Relaxed surfaces of BeP2 (I41/amd)

Miller indices refer to the conventional cell with roughly a = 3.5 Å, c = 15.1 Å. A slab's termination, or an adsorbate's site, needn't be the most stable one. Unless it was free, the lattice is the bulk crystal's, which may come from another functional.

A (103) slab (10 Be and 20 P atoms), relaxed in r2SCAN:
30
Lattice="3.55 0 0 -1.775 9.165 0 0 0 26.008" pbc="T T F"
P 1.775 7.07 6.647
P 0 4.071 7.09
Be 1.775 0.976 7.305
Be 1.775 5.061 7.469
P 0 2.002 7.62
P 0 8.077 7.59
P 1.775 4.947 9.648
Be 0 8.056 9.764
P 0 1.972 9.881
Be 1.775 2.969 10.469
P 0 6.063 10.476
P 1.775 8.989 10.465
P 1.775 2.899 12.603
Be 0 6.014 12.63
P 1.775 9.118 12.7
P 1.775 6.974 13.308
Be 1.775 0.913 13.378
P 0 4.028 13.405
P 1.775 0.864 15.532
Be 0 3.958 15.539
P 1.775 7.103 15.543
P 1.775 4.955 16.127
Be 0 8.037 16.244
P 0 1.98 16.36
P 1.775 4.925 18.388
P 0 8.015 18.418
Be 0 1.866 18.539
Be 0 5.951 18.703
P 1.775 2.856 18.918
P 1.775 9.022 19.361

A (112) slab (20 Be and 40 P atoms), relaxed in r2SCAN:
60
Lattice="7.8703 0 0 0 10.0409 0 0 0 25.5356" pbc="T T F"
Be 4.143 2.165 7.504
P 1.871 2.554 7.499
P 5.814 3.733 7.513
Be 0.212 4.122 7.507
P 2.942 6.804 7.647
P 6.875 9.524 7.628
P 4.831 0.24 8.309
P 0.902 6.038 8.328
P 0.395 1.092 8.528
P 4.335 5.194 8.536
Be 7.245 7.657 8.971
Be 3.311 8.656 8.99
Be 2.916 3.676 9.234
Be 6.855 2.612 9.254
P 5.597 6.396 9.925
P 1.654 9.923 9.907
P 5.495 1.295 10.142
P 1.57 4.98 10.163
P 7.826 8.709 10.724
P 3.774 2.517 10.781
P 7.718 3.769 10.818
P 3.897 7.599 10.757
Be 2.295 1.204 11.52
Be 6.246 5.089 11.562
Be 2.384 6.297 11.619
Be 6.303 10 11.575
P 0.793 2.457 12.384
P 4.74 3.789 12.362
P 0.86 7.549 12.409
P 4.781 8.798 12.43
P 6.943 1.236 13.127
P 3.022 10.028 13.106
P 3.062 4.997 13.174
P 7.009 6.329 13.152
Be 5.418 2.489 13.917
Be 1.556 3.696 13.973
Be 5.507 7.582 14.016
Be 1.499 8.827 13.961
P 0.084 5.017 14.718
P 7.846 0.077 14.812
P 3.906 1.187 14.778
P 4.028 6.269 14.754
P 6.233 3.806 15.373
P 2.307 7.491 15.393
P 2.205 2.39 15.611
P 6.149 8.903 15.629
Be 4.887 5.109 16.302
Be 0.948 6.174 16.281
Be 4.491 0.13 16.546
Be 0.558 1.129 16.565
P 3.467 3.592 17
P 7.408 7.694 17.008
P 6.901 2.747 17.207
P 2.971 8.546 17.226
P 4.86 1.982 17.889
P 0.928 9.302 17.907
Be 7.59 4.664 18.029
P 1.988 5.053 18.023
P 5.932 6.232 18.037
Be 3.659 6.621 18.032

A (211) slab (14 Be and 28 P atoms), relaxed in r2SCAN with the first 15 atoms held:
42
Lattice="7.8703 0 0 -2.4019 7.5659 0 0 0 24.2962" pbc="T T F"
P 3.962 7.088 10.125
P 0.827 4.427 10.52
Be 3.135 0.995 10.643
Be 5.468 5.9 11.038
P -0.095 2.468 11.161
P 2.239 7.374 11.556
P 4.763 4.01 11.704
P 1.628 1.35 12.098
Be 1.533 5.484 12.222
Be 6.269 2.823 12.617
P -1.696 6.957 12.74
P 3.04 4.296 13.135
P 5.563 0.933 13.282
P 0.027 5.838 13.677
Be 2.334 2.407 13.801
P 3.986 1.83 6.847
P 5.09 6.472 7.033
P 1.886 2.513 7.209
Be 1.676 7.514 7.767
P 0.688 0.75 8.12
Be 5.859 4.764 8.053
P 3.203 6.134 8.266
P 5.357 2.699 8.458
Be 2.302 3.983 8.918
P 0.008 7.36 9.024
Be 6.975 1.451 9.419
P -0.879 5.465 9.641
P 3.801 2.935 10.009
Be 4.682 7.291 14.198
P -0.87 3.887 14.364
P 3.862 1.273 14.656
P 4.012 5.352 14.857
Be 0.938 6.926 15.273
P 0.844 2.796 15.369
Be 5.386 4.051 15.848
P -0.068 0.769 16.009
P 2.522 5.944 16.373
P 4.654 2.154 16.463
Be 5.764 0.424 16.635
P -0.716 7.142 16.615
Be 0.951 4.555 16.671
P -1.082 5.168 17.106

A (101) slab (10 Be and 20 P atoms), relaxed in r2SCAN:
30
Lattice="3.55 0 0 -1.775 7.6676 0 0 0 30.0445" pbc="T T F"
P 0 4.808 7.148
Be 1.775 3.817 7.318
P 0 0.66 7.765
P 1.775 1.914 8.305
P 0 5.654 9.139
Be 1.775 6.831 9.37
Be 1.775 2.801 10.28
P 0 3.932 10.583
P 1.775 7.568 11.37
P 1.775 1.241 11.73
P 0 4.876 12.607
Be 1.775 6.02 12.855
Be 1.775 1.985 13.73
P 0 3.121 14.004
P 1.775 6.752 14.854
P 1.775 0.435 15.191
P 0 4.066 16.041
Be 1.775 5.202 16.315
Be 1.775 1.167 17.19
P 0 2.311 17.437
P 1.775 5.946 18.314
P 0 7.286 18.674
P 0 3.255 19.461
Be 1.775 4.386 19.765
Be 1.775 0.355 20.675
P 0 1.533 20.905
P 1.775 5.272 21.74
P 0 6.527 22.279
Be 1.775 3.37 22.726
P 0 2.379 22.897

A (102) slab (14 Be and 28 P atoms), relaxed in r2SCAN:
42
Lattice="3.55 0 0 0 16.5219 0 0 0 24.8592" pbc="T T F"
P 0 0.28 7.159
Be 1.775 3.464 7.356
P 0 4.484 7.374
P 1.775 1.389 7.931
P 1.775 13.879 7.906
Be 0 14.912 8.295
P 1.775 7.773 8.763
Be 0 10.943 8.851
P 1.775 12.027 8.966
P 0 4.874 9.503
P 0 8.948 9.484
Be 1.775 1.838 10.05
Be 1.775 5.99 9.99
P 0 15.259 10.449
P 0 2.899 10.552
P 1.775 16.49 11.087
P 1.775 12.397 11.202
Be 0 9.33 11.632
Be 0 13.476 11.638
P 1.775 6.279 12.116
P 1.775 10.387 12.142
P 0 3.4 12.717
P 0 7.508 12.743
Be 1.775 0.311 13.221
Be 1.775 4.457 13.228
P 0 1.391 13.657
P 0 13.819 13.772
P 1.775 10.889 14.307
P 1.775 15.05 14.41
Be 0 11.949 14.81
Be 0 7.798 14.87
P 1.775 4.84 15.375
P 1.775 8.913 15.356
P 0 1.761 15.893
Be 1.775 2.844 16.008
P 0 6.015 16.096
Be 1.775 15.397 16.564
P 0 12.398 16.929
P 0 16.431 16.953
P 1.775 9.304 17.485
Be 0 10.324 17.503
P 1.775 13.507 17.701

A (213) slab (14 Be and 28 P atoms), relaxed in r2SCAN:
42
Lattice="7.8703 0 0 0.8006 7.8976 0 0 0 23.1388" pbc="T T F"
P 4.311 0.004 6.877
P 2.728 1.597 6.981
P 6.141 3.25 6.957
P 0.829 0.625 7.24
Be 7.607 4.508 7.307
Be 4.137 6.199 7.58
Be 7.058 1.752 8.257
P 4.712 4.309 8.272
P 2.367 6.85 8.409
P 5.504 0.33 8.74
Be 3.188 2.863 8.708
P 0.708 5.474 8.798
Be 7.008 6.502 9.848
P 3.856 1.241 9.917
P 1.639 3.749 9.888
P 7.77 2.377 10.2
P 5.55 5.02 10.249
Be 3.142 7.669 10.261
P 3.832 5.966 11.312
P 0.827 0.707 11.412
Be 6.276 3.37 11.381
P 7.776 7.197 11.727
P 4.771 1.939 11.826
Be 2.327 4.535 11.758
Be 5.461 0.235 12.878
P 3.053 2.884 12.89
P 0.833 5.528 12.938
P 4.747 6.663 13.222
Be 1.595 1.403 13.291
P 6.964 4.155 13.251
P 7.895 2.431 14.34
Be 5.415 5.041 14.431
P 3.098 7.574 14.399
P 6.236 1.055 14.73
P 3.891 3.595 14.867
Be 1.545 6.152 14.882
Be 4.466 1.706 15.559
Be 0.996 3.396 15.832
P 7.774 7.279 15.899
P 2.462 4.655 16.182
P 5.875 6.307 16.157
P 3.492 0.003 16.262

A (114) slab (20 Be and 40 P atoms), relaxed in r2SCAN:
60
Lattice="5.0205 0 0 0 17.9829 0 0 0 24.0524" pbc="T T F"
P 1.455 16.255 7.099
P 2.125 5.723 7.498
P 3.074 7.739 7.543
P 0.167 14.591 7.525
Be 0.849 0.283 7.59
P 0.282 10.768 7.925
P 2.377 1.9 8.035
Be 1.103 12.682 8.015
Be 3.191 3.922 8.113
P 3.927 0.344 8.488
P 1.434 8.98 8.642
Be 2.628 16.656 8.9
Be 4.797 7.616 8.978
P 3.827 14.885 9.224
P 0.978 5.888 9.36
P 4.851 4.002 9.51
P 2.645 13.018 9.467
Be 3.977 11.217 9.676
Be 1.249 2.376 9.876
P 0.025 0.718 10.396
P 2.606 9.676 10.38
P 1.326 16.877 10.6
P 3.768 7.842 10.778
Be 2.427 6.171 11.018
Be 0.052 15.206 10.984
P 1.296 13.464 11.24
P 3.725 4.497 11.386
P 0.042 11.639 11.501
P 2.484 2.66 11.59
Be 3.728 0.992 12.026
Be 1.293 9.983 12.026
P 2.484 17.306 12.463
P 0.042 8.327 12.551
P 3.725 15.469 12.666
P 1.296 6.502 12.813
Be 2.427 13.795 13.034
Be 0.052 4.761 13.069
P 3.768 12.124 13.275
P 1.326 3.089 13.453
P 0.025 1.265 13.657
P 2.606 10.29 13.673
Be 1.249 17.59 14.176
Be 3.977 8.749 14.376
P 4.851 15.965 14.542
P 2.645 6.948 14.586
P 0.978 14.078 14.692
P 3.827 5.081 14.828
Be 4.797 12.35 15.075
Be 2.628 3.31 15.152
P 1.434 10.986 15.411
P 3.927 1.639 15.564
Be 3.191 16.044 15.94
P 2.377 0.084 16.018
Be 1.103 7.284 16.038
P 0.282 9.198 16.128
Be 0.849 1.7 16.462
P 0.167 5.375 16.527
P 3.074 12.227 16.509
P 2.125 14.243 16.554
P 1.455 3.711 16.954

A (110) slab (30 Be and 60 P atoms), relaxed in r2SCAN with the first 27 atoms held:
90
Lattice="7.8703 0 0 -3.0665 14.2748 0 0 0 26.1911" pbc="T T F"
P 1.506 0.817 11.84
Be 4.736 2.379 11.84
P 0.095 3.941 11.84
P 3.108 5.576 11.84
Be -1.533 7.137 11.84
P 1.696 8.699 11.84
P 4.709 10.334 11.84
Be 0.068 11.896 11.84
P 3.297 13.457 11.84
P 5.442 0.817 13.096
Be 0.801 2.379 13.096
P 4.03 3.941 13.096
P -0.827 5.576 13.096
Be 2.402 7.137 13.096
P 5.631 8.699 13.096
P 0.774 10.334 13.096
Be 4.003 11.896 13.096
P -0.638 13.457 13.096
Be 3.935 0 14.351
P 7.164 1.562 14.351
P 2.307 3.196 14.351
Be 5.536 4.758 14.351
P 0.895 6.32 14.351
P 3.908 7.955 14.351
Be -0.733 9.517 14.351
P 2.497 11.078 14.351
P -2.361 12.713 14.351
P 2.217 9.036 6.835
P 4.292 9.887 6.834
P 3.693 5.786 7.126
P 2.743 13.106 7.335
Be 5.723 6.473 7.38
Be 0.7 12.335 7.361
Be 2.374 7.277 8.019
P 0.895 10.365 8.043
Be 4.169 11.682 8.02
P -0.786 13.585 7.988
P 5.437 0.734 8.119
P -0.546 5.271 8.053
P 5.568 8.507 8.07
P 4.029 4.078 8.233
Be 0.319 3.284 8.433
Be -0.721 9.488 9.229
Be 3.76 0.046 9.316
P 7.181 1.595 9.263
P 2.289 3.263 9.297
P 0.922 6.391 9.293
P -2.284 12.631 9.261
Be 5.714 4.721 9.413
P 3.942 7.86 9.408
P 2.44 11.228 9.383
Be -3.02 14.226 10.52
P 3.175 1.62 10.576
P 6.259 3.136 10.641
Be 1.586 4.834 10.588
P 4.822 6.267 10.626
P -0.032 7.975 10.562
Be 3.207 9.534 10.589
P -1.42 11.025 10.561
P 1.538 12.811 10.626
P 3.219 1.595 15.555
P 6.161 3.126 15.632
Be 1.601 4.758 15.576
P 4.909 6.389 15.631
P -0.018 7.92 15.553
P -1.371 11.165 15.587
P 1.505 12.626 15.588
Be 0.003 0.016 15.668
Be 3.196 9.499 15.669
P 0.036 3.887 16.78
P 3.165 5.628 16.781
P 4.912 10.252 16.843
P 3.093 13.537 16.844
P 1.635 0.841 16.897
P 1.565 8.673 16.898
Be 4.641 2.252 16.953
Be -1.441 7.263 16.952
Be 0.068 11.894 16.982
Be 4.003 11.895 17.576
Be 1.165 2.612 17.951
Be 2.034 6.901 17.95
P 3.835 3.971 18.095
P -0.632 5.544 18.093
P 0.315 10.031 18.145
P -0.182 13.758 18.146
P 4.885 0.488 18.214
P -1.685 9.025 18.213
Be 5.535 4.761 18.832
P 2.101 3.75 19.468
P 1.1 5.764 19.468
